Relaxed structures: I4/mcm Ta2Si(112) on C2/c Ta2O5(100)

2 cells of Ta2Si(112) on 3 of Ta2O5(100), with [11-1] along [010]; the film is strained by −3.8% and −5.0% in the plane and +2.9% along its normal. The learned potential PET-MAD placed the film on the substrate, for up to three pairs of terminations. DFT then relaxed up to 6 Å on each side of the interface, with the rest of the substrate held and the rest of the film rigid, and the same atoms of each slab alone.

The interface (90 O, 24 Si and 84 Ta atoms), relaxed in r2SCAN+rVV10:
198
Lattice="4.8378 0 0 0 16.5326 0 0 0 44.8" pbc="T T F"
O 4.69 2.388 6.968
O 0.137 5.141 6.969
O 4.69 7.898 6.968
O 0.137 10.652 6.969
O 4.69 13.409 6.968
O 0.137 16.163 6.969
Ta 3.755 0.892 7.775
O 2.269 2.119 7.782
Ta 1.074 3.646 7.776
O 2.556 4.876 7.781
Ta 3.755 6.403 7.775
O 2.269 7.63 7.782
Ta 1.074 9.157 7.776
O 2.556 10.387 7.781
Ta 3.755 11.914 7.775
O 2.269 13.141 7.782
Ta 1.074 14.668 7.776
O 2.556 15.898 7.781
O 4.342 0.986 9.57
O 0.492 3.737 9.572
O 4.342 6.497 9.57
O 0.492 9.248 9.572
O 4.342 12.008 9.57
O 0.492 14.759 9.572
O 2.139 0.108 10.91
O 2.699 2.864 10.909
O 2.139 5.619 10.91
O 2.699 8.375 10.909
O 2.139 11.13 10.91
O 2.699 13.886 10.909
Ta 3.644 1.339 11.304
Ta 1.195 4.095 11.304
Ta 3.644 6.85 11.304
Ta 1.195 9.606 11.304
Ta 3.644 12.361 11.304
Ta 1.195 15.117 11.304
O 0.348 2.291 12.118
O 4.49 5.046 12.118
O 0.348 7.802 12.118
O 4.49 10.557 12.118
O 0.348 13.312 12.118
O 4.49 16.068 12.118
O 2.767 1.221 13.223
O 2.071 3.976 13.223
O 2.767 6.731 13.223
O 2.071 9.487 13.223
O 2.767 12.242 13.223
O 2.071 14.998 13.223
Ta 1.231 2.188 14.04
Ta 3.607 4.943 14.04
Ta 1.231 7.699 14.04
Ta 3.607 10.454 14.04
Ta 1.231 13.21 14.04
Ta 3.607 15.965 14.04
O 0.273 0.659 14.425
O 4.565 3.414 14.425
O 0.273 6.17 14.425
O 4.565 8.925 14.425
O 0.273 11.681 14.425
O 4.565 14.436 14.425
O 1.959 2.548 15.77
O 2.879 5.304 15.77
O 1.959 8.059 15.77
O 2.879 10.815 15.77
O 1.959 13.57 15.77
O 2.879 16.325 15.77
O 4.565 1.682 17.116
O 0.273 4.437 17.116
O 4.565 7.193 17.116
O 0.273 9.948 17.116
O 4.565 12.704 17.116
O 0.273 15.459 17.116
Ta 3.607 0.153 17.501
Ta 1.231 2.908 17.501
Ta 3.607 5.664 17.501
Ta 1.231 8.419 17.501
Ta 3.607 11.175 17.501
Ta 1.231 13.93 17.501
O 2.071 1.12 18.318
O 2.767 3.876 18.318
O 2.071 6.631 18.318
O 2.767 9.387 18.318
O 2.071 12.142 18.318
O 2.767 14.897 18.318
O 0.373 2.806 19.449
O 4.482 5.583 19.394
O 0.364 8.291 19.383
O 4.548 11.033 19.357
O 0.292 13.796 19.418
O 4.521 0.032 19.494
Ta 3.648 3.764 20.185
Ta 3.696 9.213 20.153
Ta 1.171 12.069 20.195
Ta 1.156 6.501 20.269
Ta 3.624 14.854 20.25
Ta 1.155 1.089 20.421
O 2.52 13.385 20.636
O 2.726 2.26 20.664
O 2.145 5.007 20.653
O 2.655 7.793 20.66
O 2.356 10.679 20.841
O 2.228 16.093 20.803
O 4.396 4.354 21.833
O 4.592 9.598 21.773
O 0.016 12.244 21.789
O 0.461 7.005 21.94
O 0.531 1.446 22.089
O 4.388 14.882 22.07
Ta 3.489 10.88 22.767
O 2.311 12.282 23.153
O 1.933 3.674 23.282
Ta 3.425 4.766 23.399
O 2.558 6.424 23.382
O 2.312 9.462 23.38
Ta 0.708 13.259 23.41
O 2.705 0.976 23.546
Ta 1.293 7.864 23.508
O 1.804 14.8 23.457
Ta 3.42 15.77 23.564
Ta 1.134 2.077 24.138
O 4.296 3.113 24.306
O 4.621 11.355 24.252
O 4.555 8.378 24.385
O 0.085 0.186 24.477
O 4.234 14.102 24.621
O 4.711 5.621 24.663
Ta 3.511 1.518 25.593
Ta 3.536 9.806 25.574
Si 2.185 3.565 26.22
Ta 4.615 4.259 26.225
Ta 4.662 7.075 26.162
Si 2.211 7.726 26.218
Si 2.174 11.862 26.166
Ta 4.61 12.527 26.171
Ta 4.632 15.342 26.32
Si 2.219 15.994 26.297
Ta 1.004 9.805 27.107
Ta 0.986 1.508 27.16
Ta 2.284 5.647 27.686
Ta 2.264 13.925 27.714
Ta 3.413 0.165 28.548
Ta 3.395 2.874 28.519
Si 0.984 3.638 28.524
Si 1.011 7.685 28.484
Ta 3.423 8.454 28.508
Ta 3.414 11.161 28.499
Si 0.995 11.905 28.482
Si 1.006 15.943 28.576
Ta 4.537 5.679 29.235
Ta 4.536 13.911 29.259
Ta 1.018 1.538 30.039
Ta 1.035 9.798 30.012
Si 4.581 3.593 30.764
Ta 2.167 4.322 30.768
Ta 2.179 7.016 30.753
Si 4.597 7.747 30.762
Si 4.592 11.842 30.768
Ta 2.175 12.564 30.756
Ta 2.177 15.266 30.801
Si 4.59 15.998 30.778
Ta 3.305 1.527 31.531
Ta 3.305 9.794 31.531
Ta 4.618 5.663 32.303
Ta 4.618 13.929 32.303
Ta 0.95 0.204 33.006
Ta 0.95 2.849 33.009
Si 3.369 3.604 33.025
Si 3.371 7.722 33.029
Ta 0.95 8.471 33.006
Ta 0.95 11.116 33.009
Si 3.369 11.87 33.025
Si 3.371 15.988 33.029
Ta 2.088 5.663 33.725
Ta 2.088 13.929 33.725
Ta 3.493 1.531 34.506
Ta 3.493 9.797 34.506
Si 2.155 3.575 35.204
Si 2.156 7.752 35.205
Si 2.155 11.841 35.204
Si 2.156 16.018 35.205
Ta 4.597 4.313 35.264
Ta 4.599 7.01 35.272
Ta 4.597 12.579 35.264
Ta 4.599 15.276 35.272
Ta 0.932 1.528 36.091
Ta 0.932 9.795 36.091
Ta 2.19 5.662 36.704
Ta 2.19 13.928 36.704
Ta 3.455 0.189 37.317
Ta 3.454 2.88 37.317
Ta 3.455 8.455 37.317
Ta 3.454 11.146 37.317
Si 1.012 3.531 37.78
Si 1.014 7.793 37.783
Si 1.012 11.798 37.78
Si 1.014 16.059 37.783
Ta 4.532 5.664 37.945
Ta 4.532 13.93 37.945

The strained slab of I4/mcm Ta2Si(112) alone (24 Si and 48 Ta atoms), relaxed in r2SCAN+rVV10:
72
Lattice="4.8378 0 0 0 16.5326 0 0 0 25.6" pbc="T T F"
Ta 3.664 1.542 6.699
Ta 3.664 9.808 6.699
Si 2.323 3.653 6.883
Si 2.325 7.696 6.883
Si 2.324 11.919 6.883
Si 2.326 15.962 6.882
Ta 4.715 4.327 7.318
Ta 4.717 7.023 7.318
Ta 4.715 12.593 7.318
Ta 4.717 15.289 7.318
Ta 1.171 1.54 7.917
Ta 1.171 9.807 7.917
Ta 2.378 5.675 8.543
Ta 2.378 13.941 8.543
Ta 3.531 0.177 9.382
Ta 3.532 2.905 9.383
Si 1.135 3.641 9.434
Si 1.135 7.708 9.435
Ta 3.532 8.444 9.382
Ta 3.532 11.172 9.383
Si 1.135 11.907 9.434
Si 1.135 15.974 9.436
Ta 4.655 5.674 10.154
Ta 4.656 13.941 10.154
Ta 1.15 1.542 10.912
Ta 1.15 9.808 10.912
Si 4.72 3.598 11.657
Ta 2.306 4.327 11.665
Ta 2.307 7.023 11.666
Si 4.72 7.752 11.656
Si 4.72 11.864 11.657
Ta 2.306 12.593 11.665
Ta 2.307 15.289 11.666
Si 4.72 16.018 11.656
Ta 3.441 1.541 12.419
Ta 3.441 9.807 12.419
Ta 4.754 5.676 13.191
Ta 4.754 13.942 13.191
Ta 1.086 0.218 13.894
Ta 1.086 2.863 13.897
Si 3.505 3.617 13.913
Si 3.507 7.735 13.917
Ta 1.086 8.484 13.894
Ta 1.086 11.129 13.897
Si 3.505 11.883 13.913
Si 3.507 16.002 13.917
Ta 2.225 5.676 14.613
Ta 2.225 13.943 14.613
Ta 3.629 1.544 15.395
Ta 3.629 9.811 15.395
Si 2.291 3.589 16.092
Si 2.292 7.765 16.093
Si 2.291 11.855 16.092
Si 2.292 16.032 16.093
Ta 4.733 4.326 16.152
Ta 4.735 7.023 16.16
Ta 4.733 12.593 16.152
Ta 4.735 15.289 16.16
Ta 1.069 1.542 16.979
Ta 1.069 9.808 16.979
Ta 2.327 5.675 17.592
Ta 2.327 13.941 17.592
Ta 3.591 0.202 18.205
Ta 3.59 2.893 18.205
Ta 3.591 8.468 18.205
Ta 3.59 11.16 18.205
Si 1.149 3.545 18.669
Si 1.15 7.806 18.671
Si 1.149 11.811 18.669
Si 1.15 16.073 18.671
Ta 4.669 5.678 18.833
Ta 4.669 13.944 18.833

The interface (90 O, 24 Si and 84 Ta atoms), relaxed in r2SCAN+rVV10:
198
Lattice="4.8378 0 0 0 16.5326 0 0 0 46.08" pbc="T T F"
O 4.69 2.388 7.127
O 0.137 5.141 7.129
O 4.69 7.898 7.127
O 0.137 10.652 7.129
O 4.69 13.409 7.127
O 0.137 16.163 7.129
Ta 3.755 0.892 7.934
O 2.269 2.119 7.941
Ta 1.074 3.646 7.936
O 2.556 4.876 7.94
Ta 3.755 6.403 7.934
O 2.269 7.63 7.941
Ta 1.074 9.157 7.936
O 2.556 10.387 7.94
Ta 3.755 11.914 7.934
O 2.269 13.141 7.941
Ta 1.074 14.668 7.936
O 2.556 15.898 7.94
O 4.342 0.986 9.729
O 0.492 3.737 9.732
O 4.342 6.497 9.729
O 0.492 9.248 9.732
O 4.342 12.008 9.729
O 0.492 14.759 9.732
O 2.139 0.108 11.069
O 2.699 2.864 11.069
O 2.139 5.619 11.069
O 2.699 8.375 11.069
O 2.139 11.13 11.069
O 2.699 13.886 11.069
Ta 3.644 1.339 11.463
Ta 1.195 4.095 11.464
Ta 3.644 6.85 11.463
Ta 1.195 9.606 11.464
Ta 3.644 12.361 11.463
Ta 1.195 15.117 11.464
O 0.348 2.291 12.278
O 4.49 5.046 12.278
O 0.348 7.802 12.278
O 4.49 10.557 12.278
O 0.348 13.312 12.278
O 4.49 16.068 12.278
O 2.767 1.221 13.382
O 2.071 3.976 13.382
O 2.767 6.731 13.382
O 2.071 9.487 13.382
O 2.767 12.242 13.382
O 2.071 14.998 13.382
Ta 1.231 2.188 14.199
Ta 3.607 4.943 14.199
Ta 1.231 7.699 14.199
Ta 3.607 10.454 14.199
Ta 1.231 13.21 14.199
Ta 3.607 15.965 14.199
O 0.273 0.659 14.584
O 4.565 3.414 14.584
O 0.273 6.17 14.584
O 4.565 8.925 14.584
O 0.273 11.681 14.584
O 4.565 14.436 14.584
O 1.959 2.548 15.93
O 2.879 5.304 15.93
O 1.959 8.059 15.93
O 2.879 10.815 15.93
O 1.959 13.57 15.93
O 2.879 16.325 15.93
O 4.565 1.682 17.275
O 0.273 4.437 17.275
O 4.565 7.193 17.275
O 0.273 9.948 17.275
O 4.565 12.704 17.275
O 0.273 15.459 17.275
Ta 3.607 0.153 17.66
Ta 1.231 2.908 17.66
Ta 3.607 5.664 17.66
Ta 1.231 8.419 17.66
Ta 3.607 11.175 17.66
Ta 1.231 13.93 17.66
O 2.071 1.12 18.477
O 2.767 3.876 18.477
O 2.071 6.631 18.477
O 2.767 9.387 18.477
O 2.071 12.142 18.477
O 2.767 14.897 18.477
O 4.496 0.058 19.572
O 0.346 2.808 19.595
O 4.492 5.552 19.576
O 0.347 8.318 19.571
O 4.497 11.072 19.608
O 0.353 13.817 19.586
Ta 1.217 6.519 20.324
Ta 3.631 14.774 20.321
Ta 1.183 1.025 20.422
Ta 3.666 3.774 20.441
Ta 3.666 9.294 20.435
Ta 1.171 12.033 20.475
O 2.684 2.254 20.808
O 2.16 5.005 20.796
O 2.684 7.764 20.796
O 2.163 10.515 20.818
O 2.689 13.269 20.797
O 2.154 16.035 20.798
O 0.401 6.886 22.027
O 4.429 15.157 22.029
O 0.432 1.381 22.157
O 4.391 4.095 22.181
O 4.405 9.594 22.167
O 0.502 12.33 22.222
O 2.484 0.321 23.573
O 2.252 3.048 23.644
O 2.629 5.803 23.601
O 2.288 8.596 23.575
O 2.136 14.107 23.594
Ta 1.23 7.054 23.673
O 2.601 11.353 23.672
Ta 3.55 15.311 23.656
Ta 1.1 1.577 23.943
Ta 3.683 9.858 23.945
Ta 3.67 4.24 23.978
Ta 1.141 12.516 24.08
O 4.835 0.004 24.604
O 0.206 5.594 24.599
O 4.758 8.217 24.601
O 4.558 13.858 24.599
O 4.758 2.835 24.978
O 0.115 11.018 24.98
Si 2.407 4.695 26.548
Si 2.372 9.287 26.537
Si 2.271 13.008 26.548
Ta 4.713 0.04 26.603
Si 2.322 1.012 26.558
Ta 4.748 5.669 26.586
Ta 4.702 8.292 26.597
Ta 4.662 13.964 26.609
Ta 0.671 2.882 27.199
Ta 0.661 11.105 27.169
Ta 2.288 6.997 27.881
Ta 2.265 15.27 27.875
Si 1.046 13.192 28.749
Si 1.06 0.81 28.762
Si 1.053 4.942 28.779
Si 1.048 9.054 28.767
Ta 3.465 12.466 28.843
Ta 3.475 1.534 28.856
Ta 3.459 4.231 28.895
Ta 3.453 9.768 28.887
Ta 4.578 7.001 29.536
Ta 4.567 15.27 29.516
Ta 1.045 2.865 30.295
Ta 1.043 11.137 30.286
Ta 2.216 0.089 31.02
Ta 2.224 5.652 31.037
Ta 2.22 8.349 31.032
Ta 2.21 13.91 31.011
Si 4.64 0.804 31.06
Si 4.647 4.929 31.074
Si 4.644 9.072 31.069
Si 4.636 13.196 31.057
Ta 3.343 2.866 31.804
Ta 3.343 11.133 31.804
Ta 4.656 7.002 32.576
Ta 4.656 15.268 32.576
Si 3.392 0.792 33.314
Ta 0.971 1.555 33.309
Ta 0.972 4.178 33.313
Si 3.391 4.942 33.309
Si 3.392 9.059 33.314
Ta 0.971 9.821 33.309
Ta 0.972 12.445 33.313
Si 3.391 13.209 33.309
Ta 2.11 7.001 34.012
Ta 2.11 15.267 34.012
Ta 3.5 2.869 34.824
Ta 3.5 11.135 34.824
Ta 4.628 0.086 35.538
Si 2.201 0.845 35.529
Si 2.203 4.894 35.533
Ta 4.627 5.646 35.535
Ta 4.628 8.353 35.538
Si 2.201 9.112 35.529
Si 2.203 13.16 35.533
Ta 4.627 13.913 35.535
Ta 0.917 2.869 36.316
Ta 0.917 11.135 36.316
Ta 2.267 7.004 36.917
Ta 2.267 15.271 36.917
Ta 3.446 1.512 37.783
Ta 3.448 4.229 37.791
Ta 3.446 9.778 37.783
Ta 3.448 12.495 37.791
Si 1.031 0.703 37.88
Si 1.03 5.036 37.87
Si 1.031 8.969 37.88
Si 1.03 13.303 37.87
Ta 4.43 7.002 38.3
Ta 4.43 15.269 38.3
Ta 0.972 2.874 39.031
Ta 0.972 11.14 39.031

The strained slab of I4/mcm Ta2Si(112) alone (24 Si and 48 Ta atoms), relaxed in r2SCAN+rVV10:
72
Lattice="4.8378 0 0 0 16.5326 0 0 0 25.6" pbc="T T F"
Si 2.339 0.914 6.472
Si 2.34 4.758 6.472
Si 2.338 9.179 6.472
Si 2.339 13.025 6.471
Ta 4.732 0.029 6.747
Ta 4.732 5.642 6.746
Ta 4.731 8.295 6.747
Ta 4.732 13.909 6.747
Ta 0.909 2.836 7.452
Ta 0.91 11.102 7.452
Ta 2.357 6.969 7.878
Ta 2.358 15.236 7.878
Ta 3.577 1.469 8.838
Ta 3.577 4.204 8.838
Ta 3.577 9.735 8.837
Ta 3.577 12.47 8.838
Si 1.168 0.723 8.853
Si 1.167 4.949 8.853
Si 1.168 8.989 8.853
Si 1.168 13.216 8.853
Ta 4.637 6.969 9.572
Ta 4.637 15.236 9.572
Ta 1.177 2.837 10.317
Ta 1.178 11.103 10.317
Ta 2.336 0.056 11.063
Si 4.756 0.78 11.084
Si 4.756 4.892 11.086
Ta 2.335 5.617 11.062
Ta 2.336 8.322 11.063
Si 4.756 9.047 11.084
Si 4.756 13.159 11.085
Ta 2.335 13.883 11.062
Ta 3.469 2.836 11.826
Ta 3.469 11.102 11.826
Ta 4.782 6.971 12.597
Ta 4.782 15.237 12.597
Si 3.517 0.762 13.335
Ta 1.097 1.524 13.331
Ta 1.098 4.148 13.335
Si 3.516 4.912 13.331
Si 3.517 9.028 13.335
Ta 1.097 9.791 13.331
Ta 1.098 12.414 13.335
Si 3.516 13.178 13.331
Ta 2.235 6.97 14.034
Ta 2.235 15.236 14.034
Ta 3.626 2.838 14.846
Ta 3.626 11.105 14.846
Ta 4.754 0.056 15.56
Si 2.327 0.815 15.55
Si 2.328 4.863 15.554
Ta 4.753 5.616 15.557
Ta 4.754 8.322 15.56
Si 2.327 9.081 15.55
Si 2.328 13.13 15.554
Ta 4.753 13.882 15.557
Ta 1.042 2.838 16.338
Ta 1.042 11.105 16.338
Ta 2.393 6.974 16.939
Ta 2.393 15.24 16.939
Ta 3.572 1.481 17.805
Ta 3.574 4.198 17.813
Ta 3.572 9.747 17.805
Ta 3.574 12.464 17.813
Si 1.156 0.672 17.901
Si 1.156 5.006 17.891
Si 1.156 8.938 17.901
Si 1.156 13.272 17.891
Ta 4.556 6.972 18.322
Ta 4.556 15.238 18.322
Ta 1.098 2.844 19.053
Ta 1.098 11.11 19.053

The interface (90 O, 24 Si and 84 Ta atoms), relaxed in r2SCAN+rVV10:
198
Lattice="4.8378 0 0 0 16.5326 0 0 0 44.8" pbc="T T F"
O 4.69 2.388 6.638
O 0.137 5.141 6.64
O 4.69 7.898 6.638
O 0.137 10.652 6.64
O 4.69 13.409 6.638
O 0.137 16.163 6.64
Ta 3.755 0.892 7.446
Ta 1.074 3.646 7.447
Ta 3.755 6.403 7.446
Ta 1.074 9.157 7.447
Ta 3.755 11.914 7.446
Ta 1.074 14.668 7.447
O 2.269 2.119 7.453
O 2.556 4.876 7.452
O 2.269 7.63 7.453
O 2.556 10.387 7.452
O 2.269 13.141 7.453
O 2.556 15.898 7.452
O 4.342 0.986 9.241
O 0.492 3.737 9.243
O 4.342 6.497 9.241
O 0.492 9.248 9.243
O 4.342 12.008 9.241
O 0.492 14.759 9.243
O 2.139 0.108 10.58
O 2.699 2.864 10.58
O 2.139 5.619 10.58
O 2.699 8.375 10.58
O 2.139 11.13 10.58
O 2.699 13.886 10.58
Ta 3.644 1.339 10.974
Ta 1.195 4.095 10.975
Ta 3.644 6.85 10.974
Ta 1.195 9.606 10.975
Ta 3.644 12.361 10.974
Ta 1.195 15.117 10.975
O 0.348 2.291 11.789
O 4.49 5.046 11.789
O 0.348 7.802 11.789
O 4.49 10.557 11.789
O 0.348 13.312 11.789
O 4.49 16.068 11.789
O 2.767 1.221 12.893
O 2.071 3.976 12.893
O 2.767 6.731 12.893
O 2.071 9.487 12.893
O 2.767 12.242 12.893
O 2.071 14.998 12.893
Ta 1.231 2.188 13.71
Ta 3.607 4.943 13.71
Ta 1.231 7.699 13.71
Ta 3.607 10.454 13.71
Ta 1.231 13.21 13.71
Ta 3.607 15.965 13.71
O 0.273 0.659 14.096
O 4.565 3.414 14.096
O 0.273 6.17 14.096
O 4.565 8.925 14.096
O 0.273 11.681 14.096
O 4.565 14.436 14.096
O 1.959 2.548 15.441
O 2.879 5.304 15.441
O 1.959 8.059 15.441
O 2.879 10.815 15.441
O 1.959 13.57 15.441
O 2.879 16.325 15.441
O 4.565 1.682 16.786
O 0.273 4.437 16.786
O 4.565 7.193 16.786
O 0.273 9.948 16.786
O 4.565 12.704 16.786
O 0.273 15.459 16.786
Ta 3.607 0.153 17.172
Ta 1.231 2.908 17.172
Ta 3.607 5.664 17.172
Ta 1.231 8.419 17.172
Ta 3.607 11.175 17.172
Ta 1.231 13.93 17.172
O 2.071 1.12 17.989
O 2.767 3.876 17.989
O 2.071 6.631 17.989
O 2.767 9.387 17.989
O 2.071 12.142 17.989
O 2.767 14.897 17.989
O 4.485 0.053 19.143
O 0.367 2.803 19.129
O 4.484 5.571 19.091
O 0.366 8.295 19.077
O 4.511 11.079 19.055
O 0.344 13.831 19.097
Ta 3.626 3.755 19.846
Ta 3.648 9.233 19.808
Ta 1.207 12.041 19.882
Ta 3.633 14.827 19.916
Ta 1.164 1.033 20.05
Ta 1.163 6.511 19.981
O 2.736 2.225 20.312
O 2.123 4.98 20.31
O 2.695 7.742 20.311
O 2.691 13.272 20.294
O 2.134 15.994 20.319
O 2.19 10.539 20.358
O 4.509 9.706 21.424
O 4.331 4.216 21.584
O 0.43 12.476 21.615
O 0.467 6.807 21.708
O 4.295 15.156 21.724
O 0.683 1.285 21.802
O 1.944 8.783 22.906
Ta 3.419 9.931 22.952
O 2.692 11.672 23.123
O 1.937 3.421 23.217
Ta 3.588 4.352 23.268
O 2.591 6.023 23.349
Ta 1.024 12.478 23.378
O 2.16 14.2 23.405
O 2.766 0.483 23.481
Ta 1.109 7.183 23.532
Ta 3.638 15.298 23.468
Ta 1.229 1.731 23.792
O 4.317 8.333 23.76
O 4.282 2.615 23.865
O 0.2 10.841 23.943
O 0.127 5.43 24.247
O 4.642 13.751 24.326
O 0.291 16.499 24.422
Ta 3.626 1.224 25.386
Ta 4.29 9.348 25.522
Ta 0.193 5.422 26.255
Ta 0.05 13.635 26.338
Ta 1.053 16.376 26.589
Si 3.739 3.333 26.806
Si 3.478 15.641 26.835
Ta 1.307 2.536 26.944
Ta 1.239 8.048 26.927
Si 3.714 11.518 26.879
Si 3.638 7.347 26.95
Ta 1.297 10.864 27.006
Ta 2.424 5.284 27.727
Ta 2.361 13.563 27.692
Ta 3.735 1.214 28.387
Ta 3.738 9.476 28.47
Si 2.396 15.719 29.098
Si 2.449 3.221 29.204
Ta 0.024 3.964 29.193
Ta 0.038 6.678 29.229
Si 2.461 7.412 29.18
Si 2.448 11.512 29.223
Ta 0.014 12.265 29.212
Ta 4.814 15 29.159
Ta 1.154 1.189 29.907
Ta 1.18 9.455 29.94
Ta 2.481 5.329 30.693
Ta 2.47 13.624 30.663
Si 1.198 3.273 31.45
Ta 3.616 8.152 31.449
Si 1.198 11.54 31.45
Ta 3.616 16.419 31.449
Ta 3.617 2.509 31.454
Si 1.199 7.39 31.454
Ta 3.617 10.776 31.454
Si 1.199 15.656 31.454
Ta 4.772 5.33 32.189
Ta 4.772 13.597 32.189
Ta 1.247 1.199 32.96
Ta 1.247 9.466 32.96
Si 4.832 3.258 33.678
Ta 2.417 4.003 33.673
Ta 2.416 6.657 33.676
Si 4.83 7.408 33.674
Si 4.832 11.524 33.678
Ta 2.417 12.269 33.673
Ta 2.416 14.924 33.676
Si 4.83 15.674 33.674
Ta 3.558 1.2 34.4
Ta 3.558 9.466 34.4
Ta 0.118 5.333 35.158
Ta 0.118 13.6 35.158
Ta 1.211 2.548 35.885
Si 3.615 3.292 35.878
Si 3.615 7.374 35.877
Ta 1.21 8.114 35.88
Ta 1.211 10.814 35.885
Si 3.615 11.559 35.878
Si 3.615 15.64 35.877
Ta 1.21 16.38 35.88
Ta 2.412 5.333 36.77
Ta 2.412 13.599 36.77
Ta 3.883 1.198 37.328
Ta 3.883 9.464 37.328
Ta 0.063 4.024 37.966
Ta 0.06 6.644 37.966
Ta 0.063 12.29 37.966
Ta 0.06 14.911 37.966
Si 2.462 3.142 38.233
Si 2.457 7.523 38.233
Si 2.462 11.409 38.233
Si 2.457 15.789 38.233

The strained slab of I4/mcm Ta2Si(112) alone (24 Si and 48 Ta atoms), relaxed in r2SCAN+rVV10:
72
Lattice="4.8378 0 0 0 16.5326 0 0 0 25.6" pbc="T T F"
Ta 3.775 1.259 6.49
Ta 3.775 9.525 6.49
Ta 0.328 5.392 7.205
Ta 0.328 13.659 7.205
Si 3.711 3.43 7.595
Si 3.711 7.355 7.597
Si 3.711 11.696 7.595
Si 3.711 15.621 7.597
Ta 1.298 2.616 7.739
Ta 1.298 8.168 7.739
Ta 1.298 10.883 7.739
Ta 1.298 16.435 7.739
Ta 2.504 5.392 8.587
Ta 2.504 13.658 8.587
Ta 3.841 1.259 9.209
Ta 3.841 9.526 9.209
Si 2.527 3.276 9.991
Ta 0.093 4.029 10.013
Ta 0.094 6.755 10.015
Si 2.527 7.508 9.989
Si 2.527 11.542 9.991
Ta 0.093 12.296 10.013
Ta 0.094 15.022 10.015
Si 2.527 15.774 9.989
Ta 1.248 1.258 10.744
Ta 1.248 9.524 10.744
Ta 2.564 5.393 11.497
Ta 2.564 13.659 11.497
Ta 3.705 2.571 12.272
Si 1.286 3.334 12.268
Si 1.286 7.451 12.273
Ta 3.704 8.213 12.268
Ta 3.705 10.837 12.272
Si 1.286 11.601 12.268
Si 1.286 15.717 12.273
Ta 3.704 16.48 12.268
Ta 0.022 5.391 13.007
Ta 0.022 13.658 13.007
Ta 1.335 1.26 13.779
Ta 1.335 9.527 13.779
Si 0.082 3.319 14.497
Ta 2.504 4.064 14.492
Ta 2.503 6.719 14.495
Si 0.079 7.469 14.493
Si 0.082 11.585 14.497
Ta 2.504 12.33 14.492
Ta 2.503 14.985 14.495
Si 0.079 15.735 14.493
Ta 3.646 1.261 15.219
Ta 3.646 9.527 15.219
Ta 0.206 5.395 15.977
Ta 0.206 13.661 15.977
Ta 1.299 2.609 16.704
Si 3.703 3.354 16.696
Si 3.703 7.435 16.695
Ta 1.298 8.175 16.699
Ta 1.299 10.875 16.704
Si 3.703 11.62 16.696
Si 3.703 15.702 16.695
Ta 1.298 16.441 16.699
Ta 2.499 5.394 17.589
Ta 2.499 13.66 17.589
Ta 3.971 1.259 18.146
Ta 3.971 9.526 18.146
Ta 0.15 4.085 18.785
Ta 0.148 6.706 18.784
Ta 0.15 12.352 18.785
Ta 0.148 14.972 18.784
Si 2.55 3.204 19.052
Si 2.545 7.584 19.052
Si 2.55 11.47 19.052
Si 2.545 15.85 19.052
